Relaxed structures: Fm-3m Al(111) on I4/mmm Sr4As2O(101)

12 cells of Al(111) on 2 of Sr4As2O(101), with [1-21] along [010]; the film is strained by +0.8% and −0.7% in the plane and +0.1% along its normal. The learned potential PET-MAD placed the film on the substrate, for up to three pairs of terminations. DFT then relaxed up to 6 Å on each side of the interface, with the rest of the substrate held and the rest of the film rigid, and the same atoms of each slab alone.

The interface (72 Al, 20 As, 10 O and 40 Sr atoms), relaxed in r2SCAN+rVV10:
142
Lattice="4.8388 0 0 0 17.0051 0 0 0 50.4" pbc="T T F"
Sr 2.414 6.694 7.184
Sr 4.833 15.197 7.184
O 4.834 7.312 7.367
O 2.415 15.815 7.367
Sr 2.414 0.951 8.448
Sr 4.833 9.453 8.448
As 2.419 4.037 9.072
As 0 12.54 9.072
Sr 4.838 6.006 9.443
Sr 2.418 14.508 9.443
As 2.416 8.32 10.162
As 4.835 16.822 10.162
Sr 0 2.827 11.116
Sr 2.42 11.33 11.116
O 0 5.594 11.872
Sr 2.419 5.56 11.867
O 2.42 14.097 11.872
Sr 4.838 14.063 11.867
Sr 0 8.215 12.653
Sr 2.419 16.718 12.653
As 2.419 2.696 13.538
As 0 11.198 13.538
Sr 0 4.819 14.169
Sr 2.419 13.322 14.169
As 2.419 6.942 14.799
As 0 15.445 14.799
Sr 0 1.423 15.684
Sr 2.419 9.926 15.684
O 0 4.131 16.488
Sr 2.419 4.131 16.488
Sr 0 12.633 16.488
O 2.419 12.633 16.488
Sr 0 6.838 17.292
Sr 2.419 15.341 17.292
As 2.419 1.319 18.177
As 0 9.822 18.177
Sr 0 3.442 18.808
Sr 2.419 11.945 18.808
As 2.419 5.566 19.438
As 0 14.068 19.438
Sr 0 0.046 20.323
Sr 2.419 8.549 20.323
O 0 2.754 21.127
Sr 2.419 2.754 21.127
Sr 0 11.256 21.127
O 2.419 11.256 21.127
Sr 0 5.462 21.931
Sr 2.419 13.964 21.931
As 0 8.445 22.816
As 2.419 16.947 22.816
Sr 0 2.065 23.446
Sr 2.419 10.568 23.446
As 2.421 4.209 24.011
As 0.001 12.719 24.03
Sr 2.424 7.216 24.915
Sr 0.001 15.739 24.982
Sr 0.003 9.83 25.73
Sr 2.421 1.332 25.807
O 2.423 9.981 25.831
O 0.002 1.481 25.879
Sr 0.005 4.085 26.336
Sr 2.422 12.585 26.337
As 0.01 7.126 27.23
As 2.417 15.605 27.309
Sr 2.427 9.464 28.289
As 2.424 3.065 28.378
As 0.008 11.427 28.377
Sr 4.837 0.998 28.454
Sr 2.433 6 28.845
Sr 4.834 14.381 28.935
Al 0.014 10.741 30.789
Al 2.433 3.264 30.868
Al 0.011 7.758 31.601
Al 2.44 0.615 31.716
Al 0.017 4.826 31.691
Al 2.431 9.146 31.705
Al 2.442 11.92 31.741
Al 2.439 14.76 31.731
Al 0.016 2.061 31.798
Al 0.018 16.194 31.768
Al 2.422 6.177 31.933
Al 0.022 13.281 31.937
Al 1.658 2.034 34.036
Al 4.035 3.446 34.021
Al 1.626 7.715 34.038
Al 4.071 9.104 33.978
Al 1.625 10.504 34.01
Al 1.645 16.188 34.047
Al 4.063 0.617 34.05
Al 1.626 4.804 34.085
Al 4.083 6.26 34.051
Al 4.058 11.873 34.087
Al 1.669 13.329 34.089
Al 4.058 14.777 34.094
Al 0.848 0.59 36.386
Al 3.268 2.007 36.386
Al 0.848 3.425 36.386
Al 3.268 4.842 36.386
Al 0.848 6.259 36.386
Al 3.268 7.676 36.386
Al 0.848 9.093 36.386
Al 3.268 10.51 36.386
Al 0.848 11.927 36.386
Al 3.268 13.344 36.386
Al 0.848 14.761 36.386
Al 3.268 16.178 36.386
Al 2.461 0.59 38.686
Al 0.042 2.007 38.686
Al 2.461 3.425 38.686
Al 0.042 4.842 38.686
Al 2.461 6.259 38.686
Al 0.042 7.676 38.686
Al 2.461 9.093 38.686
Al 0.042 10.51 38.686
Al 2.461 11.927 38.686
Al 0.042 13.344 38.686
Al 2.461 14.761 38.686
Al 0.042 16.178 38.686
Al 4.088 0.586 40.982
Al 1.669 2.003 40.982
Al 4.088 3.42 40.982
Al 1.669 4.837 40.982
Al 4.088 6.254 40.982
Al 1.669 7.671 40.982
Al 4.088 9.089 40.982
Al 1.669 10.506 40.982
Al 4.088 11.923 40.982
Al 1.669 13.34 40.982
Al 4.088 14.757 40.982
Al 1.669 16.174 40.982
Al 0.87 0.58 43.3
Al 3.29 1.997 43.3
Al 0.87 3.414 43.3
Al 3.29 4.831 43.3
Al 0.87 6.248 43.3
Al 3.29 7.665 43.3
Al 0.87 9.082 43.3
Al 3.29 10.5 43.3
Al 0.87 11.917 43.3
Al 3.29 13.334 43.3
Al 0.87 14.751 43.3
Al 3.29 16.168 43.3

The slab of I4/mmm Sr4As2O(101) alone (20 As, 10 O and 40 Sr atoms), relaxed in r2SCAN+rVV10:
70
Lattice="4.8388 0 0 0 17.0051 0 0 0 35.84" pbc="T T F"
Sr 2.414 6.694 7.006
Sr 4.833 15.197 7.006
O 4.834 7.312 7.188
O 2.415 15.815 7.188
Sr 2.414 0.951 8.269
Sr 4.833 9.453 8.269
As 2.419 4.037 8.894
As 0 12.54 8.894
Sr 4.838 6.006 9.264
Sr 2.418 14.508 9.264
As 2.416 8.32 9.983
As 4.835 16.822 9.983
Sr 0 2.827 10.937
Sr 2.42 11.33 10.937
O 0 5.594 11.693
Sr 2.419 5.56 11.688
O 2.42 14.097 11.693
Sr 4.838 14.063 11.688
Sr 0 8.215 12.474
Sr 2.419 16.718 12.474
As 2.419 2.696 13.36
As 0 11.198 13.36
Sr 0 4.819 13.99
Sr 2.419 13.322 13.99
As 2.419 6.942 14.62
As 0 15.445 14.62
Sr 0 1.423 15.506
Sr 2.419 9.926 15.506
O 0 4.131 16.309
Sr 2.419 4.131 16.309
Sr 0 12.633 16.309
O 2.419 12.633 16.309
Sr 0 6.838 17.113
Sr 2.419 15.341 17.113
As 2.419 1.319 17.999
As 0 9.822 17.999
Sr 0 3.442 18.629
Sr 2.419 11.945 18.629
As 2.419 5.566 19.259
As 0 14.068 19.259
Sr 0 0.046 20.145
Sr 2.419 8.549 20.145
O 0 2.754 20.948
Sr 2.419 2.754 20.948
Sr 0 11.256 20.948
O 2.419 11.256 20.948
Sr 0 5.462 21.752
Sr 2.419 13.964 21.752
As 0 8.445 22.637
As 2.419 16.947 22.637
Sr 0 2.065 23.268
Sr 2.419 10.568 23.268
As 2.42 4.246 23.825
As 0 12.749 23.825
Sr 2.421 7.278 24.81
Sr 0.001 15.781 24.809
O 0.001 1.332 25.639
Sr 2.42 1.38 25.584
O 2.42 9.835 25.639
Sr 0.001 9.883 25.584
Sr 4.838 4.16 26.18
Sr 2.419 12.662 26.18
As 4.837 7.164 27.356
As 2.418 15.667 27.356
Sr 0.002 1.096 28.108
As 2.42 3.049 28.131
Sr 2.422 9.599 28.108
As 0.001 11.551 28.131
Sr 2.417 5.833 28.815
Sr 4.837 14.335 28.815

The strained slab of Fm-3m Al(111) alone (72 Al atoms), relaxed in r2SCAN+rVV10:
72
Lattice="4.8388 0 0 0 17.0051 0 0 0 25.6" pbc="T T F"
Al 2.449 0.575 6.979
Al 0.029 1.992 6.979
Al 2.449 3.409 6.979
Al 0.029 4.827 6.979
Al 2.449 6.244 6.979
Al 0.029 7.661 6.979
Al 2.449 9.078 6.979
Al 0.029 10.495 6.979
Al 2.449 11.912 6.979
Al 0.029 13.329 6.979
Al 2.449 14.746 6.979
Al 0.029 16.163 6.979
Al 4.066 0.575 9.309
Al 1.647 1.992 9.309
Al 4.066 3.409 9.309
Al 1.647 4.826 9.309
Al 4.066 6.243 9.309
Al 1.647 7.66 9.309
Al 4.066 9.077 9.309
Al 1.647 10.494 9.309
Al 4.066 11.912 9.309
Al 1.647 13.329 9.309
Al 4.066 14.746 9.309
Al 1.647 16.163 9.309
Al 0.853 0.574 11.65
Al 3.272 1.992 11.65
Al 0.853 3.409 11.65
Al 3.272 4.826 11.65
Al 0.853 6.243 11.65
Al 3.272 7.66 11.65
Al 0.853 9.077 11.65
Al 3.272 10.494 11.65
Al 0.853 11.911 11.65
Al 3.272 13.328 11.65
Al 0.853 14.745 11.65
Al 3.272 16.162 11.65
Al 2.466 0.574 13.95
Al 0.046 1.992 13.95
Al 2.466 3.409 13.95
Al 0.046 4.826 13.95
Al 2.466 6.243 13.95
Al 0.046 7.66 13.95
Al 2.466 9.077 13.95
Al 0.046 10.494 13.95
Al 2.466 11.911 13.95
Al 0.046 13.328 13.95
Al 2.466 14.745 13.95
Al 0.046 16.162 13.95
Al 4.093 0.57 16.245
Al 1.674 1.987 16.245
Al 4.093 3.404 16.245
Al 1.674 4.821 16.245
Al 4.093 6.238 16.245
Al 1.674 7.656 16.245
Al 4.093 9.073 16.245
Al 1.674 10.49 16.245
Al 4.093 11.907 16.245
Al 1.674 13.324 16.245
Al 4.093 14.741 16.245
Al 1.674 16.158 16.245
Al 0.875 0.564 18.564
Al 3.295 1.981 18.564
Al 0.875 3.398 18.564
Al 3.295 4.815 18.564
Al 0.875 6.232 18.564
Al 3.295 7.649 18.564
Al 0.875 9.066 18.564
Al 3.295 10.484 18.564
Al 0.875 11.901 18.564
Al 3.295 13.318 18.564
Al 0.875 14.735 18.564
Al 3.295 16.152 18.564

The interface (72 Al, 20 As, 10 O and 40 Sr atoms), relaxed in r2SCAN+rVV10:
142
Lattice="4.8388 0 0 0 17.0051 0 0 0 50.4" pbc="T T F"
Sr 2.403 1.093 7.193
Sr 4.822 9.595 7.193
As 2.42 3.874 7.897
Sr 0.001 5.827 7.903
As 0.001 12.376 7.897
Sr 2.42 14.329 7.903
As 2.408 8.254 8.676
As 4.827 16.756 8.676
Sr 4.836 2.753 9.834
Sr 2.417 11.256 9.834
O 4.837 5.588 10.398
O 2.418 14.091 10.398
Sr 2.418 5.53 10.456
Sr 4.838 14.033 10.456
Sr 4.836 8.13 11.218
Sr 2.417 16.632 11.218
As 2.419 2.696 12.146
As 0 11.198 12.146
Sr 0 4.819 12.776
Sr 2.419 13.322 12.776
As 2.419 6.942 13.406
As 0 15.445 13.406
Sr 0 1.423 14.292
Sr 2.419 9.926 14.292
O 0 4.131 15.096
Sr 2.419 4.131 15.096
Sr 0 12.633 15.096
O 2.419 12.633 15.096
Sr 0 6.838 15.899
Sr 2.419 15.341 15.899
As 2.419 1.319 16.785
As 0 9.822 16.785
Sr 0 3.442 17.415
Sr 2.419 11.945 17.415
As 2.419 5.566 18.045
As 0 14.068 18.045
Sr 0 0.046 18.931
Sr 2.419 8.549 18.931
O 0 2.754 19.734
Sr 2.419 2.754 19.734
Sr 0 11.256 19.734
O 2.419 11.256 19.734
Sr 0 5.462 20.538
Sr 2.419 13.964 20.538
As 0 8.445 21.424
As 2.419 16.947 21.424
Sr 0 2.065 22.054
Sr 2.419 10.568 22.054
As 2.419 4.189 22.684
As 0 12.691 22.684
Sr 2.419 7.172 23.57
Sr 0 15.674 23.57
Sr 2.42 1.366 24.345
O 2.419 9.604 24.295
Sr 4.838 9.819 24.299
O 0 1.158 24.351
Sr 2.419 12.694 25.108
Sr 0 4.18 25.241
As 2.421 15.613 26.201
As 4.837 7.122 26.32
Sr 0.001 0.801 26.724
Sr 2.418 9.355 26.689
As 4.838 11.459 26.875
As 2.42 2.928 27.066
Sr 0.002 14.267 28.034
Sr 2.418 5.883 28.237
Sr 4.834 9.168 28.886
Sr 2.42 0.4 28.962
O 0.001 16.523 29.137
O 2.412 8.582 29.162
Al 0.005 16.144 30.903
Al 2.417 8.709 30.956
Al 2.428 11.632 31.638
Al 0.002 13.2 31.626
Al 2.423 14.599 31.582
Al 2.45 3.193 31.674
Al 0.031 4.591 31.658
Al 0.036 1.792 31.768
Al 2.447 6.011 31.765
Al 0.006 7.444 31.776
Al 0.006 10.267 31.845
Al 2.441 0.346 31.988
Al 1.641 13.131 33.945
Al 4.068 14.566 33.933
Al 4.067 3.213 34.028
Al 1.649 4.62 34.025
Al 4.085 6.039 34.027
Al 1.675 7.494 34.004
Al 4.063 8.873 34.048
Al 1.679 10.283 34.018
Al 4.056 11.728 34.015
Al 4.126 0.347 34.072
Al 1.659 1.81 34.09
Al 1.638 15.905 34.052
Al 0.862 0.372 36.359
Al 3.282 1.79 36.359
Al 0.862 3.207 36.359
Al 3.282 4.624 36.359
Al 0.862 6.041 36.359
Al 3.282 7.458 36.359
Al 0.862 8.875 36.359
Al 3.282 10.292 36.359
Al 0.862 11.709 36.359
Al 3.282 13.126 36.359
Al 0.862 14.543 36.359
Al 3.282 15.96 36.359
Al 2.475 0.372 38.659
Al 0.056 1.79 38.659
Al 2.475 3.207 38.659
Al 0.056 4.624 38.659
Al 2.475 6.041 38.659
Al 0.056 7.458 38.659
Al 2.475 8.875 38.659
Al 0.056 10.292 38.659
Al 2.475 11.709 38.659
Al 0.056 13.126 38.659
Al 2.475 14.543 38.659
Al 0.056 15.96 38.659
Al 4.103 0.368 40.954
Al 1.683 1.785 40.954
Al 4.103 3.202 40.954
Al 1.683 4.619 40.954
Al 4.103 6.036 40.954
Al 1.683 7.454 40.954
Al 4.103 8.871 40.954
Al 1.683 10.288 40.954
Al 4.103 11.705 40.954
Al 1.683 13.122 40.954
Al 4.103 14.539 40.954
Al 1.683 15.956 40.954
Al 0.884 0.362 43.273
Al 3.304 1.779 43.273
Al 0.884 3.196 43.273
Al 3.304 4.613 43.273
Al 0.884 6.03 43.273
Al 3.304 7.447 43.273
Al 0.884 8.865 43.273
Al 3.304 10.282 43.273
Al 0.884 11.699 43.273
Al 3.304 13.116 43.273
Al 0.884 14.533 43.273
Al 3.304 15.95 43.273

The slab of I4/mmm Sr4As2O(101) alone (20 As, 10 O and 40 Sr atoms), relaxed in r2SCAN+rVV10:
70
Lattice="4.8388 0 0 0 17.0051 0 0 0 35.84" pbc="T T F"
Sr 2.403 1.093 7.002
Sr 4.822 9.595 7.002
As 2.42 3.874 7.706
Sr 0.001 5.827 7.712
As 0.001 12.376 7.706
Sr 2.42 14.329 7.712
As 2.408 8.254 8.485
As 4.827 16.756 8.485
Sr 4.836 2.753 9.643
Sr 2.417 11.256 9.643
O 4.837 5.588 10.207
O 2.418 14.091 10.207
Sr 2.418 5.53 10.265
Sr 4.838 14.033 10.265
Sr 4.836 8.13 11.027
Sr 2.417 16.632 11.027
As 2.419 2.696 11.955
As 0 11.198 11.955
Sr 0 4.819 12.585
Sr 2.419 13.322 12.585
As 2.419 6.942 13.216
As 0 15.445 13.216
Sr 0 1.423 14.101
Sr 2.419 9.926 14.101
O 0 4.131 14.905
Sr 2.419 4.131 14.905
Sr 0 12.633 14.905
O 2.419 12.633 14.905
Sr 0 6.838 15.708
Sr 2.419 15.341 15.708
As 2.419 1.319 16.594
As 0 9.822 16.594
Sr 0 3.442 17.224
Sr 2.419 11.945 17.224
As 2.419 5.566 17.854
As 0 14.068 17.854
Sr 0 0.046 18.74
Sr 2.419 8.549 18.74
O 0 2.754 19.544
Sr 2.419 2.754 19.544
Sr 0 11.256 19.544
O 2.419 11.256 19.544
Sr 0 5.462 20.347
Sr 2.419 13.964 20.347
As 0 8.445 21.233
As 2.419 16.947 21.233
Sr 0 2.065 21.863
Sr 2.419 10.568 21.863
As 2.419 4.189 22.493
As 0 12.691 22.493
Sr 2.419 7.172 23.379
Sr 0 15.674 23.379
O 0 1.3 24.175
Sr 2.419 1.329 24.179
Sr 0 9.831 24.179
O 2.42 9.802 24.175
Sr 0 4.051 24.913
Sr 2.42 12.553 24.913
As 0.001 7.066 25.87
As 2.42 15.568 25.87
Sr 0.001 0.889 26.606
Sr 2.42 9.391 26.605
As 2.42 2.841 26.975
As 0.001 11.344 26.974
Sr 2.42 5.91 27.546
Sr 0.001 14.412 27.546
O 2.42 8.037 28.681
O 0.001 16.538 28.681
Sr 2.421 0.143 28.817
Sr 0.001 8.648 28.817
